Relaxed structures from a DFT study of a free-standing (001) film of 6 cation layers cut from tetragonal (P42/nmc) Hf0.5Zr0.5O2; indexed on a 3.6 × 3.6 × 5.2 Å cell, Hf and Zr in alternate planes, at -1.5% biaxial strain, bare

They can include metastable forms, forms that only their symmetry keeps from distorting, and reference structures, such as a clean host or a free molecule. Many lattices were held, and may come from another functional. Learned potentials proposed many of the starting structures, and made any amorphous part.

A bulk crystal (Hf0.5Zr0.5O2), relaxed in r2SCAN+rVV10 with the lattice of the film's plane held:
{"group": "Pban", "origin": 2, "cell": {"a": 4.987, "b": 5.217, "c": 4.987}, "sites": [["Hf", "2b", 0.25, 0.75, 0], ["O", "8m", 0.0015, 0.5481, 0.2488], ["Zr", "2d", 0.25, 0.25, 0.5]]}

A film (6 Hf, 24 O and 6 Zr atoms), relaxed in r2SCAN+rVV10:
36
Lattice="4.9868 0 0 0 4.9873 0 0 0 29.1" pbc="T T F"
O 1.209 1.336 6.983
O 3.742 3.783 6.983
Zr 2.477 0.067 7.894
Hf 4.97 2.56 7.997
O 3.7 1.293 8.907
O 1.252 3.829 8.908
O 1.18 1.348 9.614
O 3.773 3.771 9.614
Hf 4.979 0.058 10.612
Zr 2.485 2.552 10.598
O 3.723 1.291 11.621
O 1.237 3.804 11.621
O 1.221 1.302 12.214
O 3.739 3.79 12.214
Zr 2.477 0.049 13.237
Hf 4.97 2.542 13.238
O 3.731 1.301 14.267
O 1.226 3.779 14.266
O 1.224 1.283 14.832
O 3.729 3.793 14.833
Hf 4.973 0.044 15.861
Zr 2.479 2.537 15.863
O 3.723 1.272 16.886
O 1.203 3.77 16.885
O 1.216 1.281 17.478
O 3.702 3.757 17.481
Zr 2.452 0.017 18.503
Hf 4.947 2.511 18.486
O 3.738 1.243 19.486
O 1.143 3.806 19.485
O 1.216 1.297 20.191
O 3.661 3.752 20.194
Hf 4.934 0.028 21.103
Zr 2.441 2.521 21.205
O 3.707 1.251 22.117
O 1.173 3.79 22.116
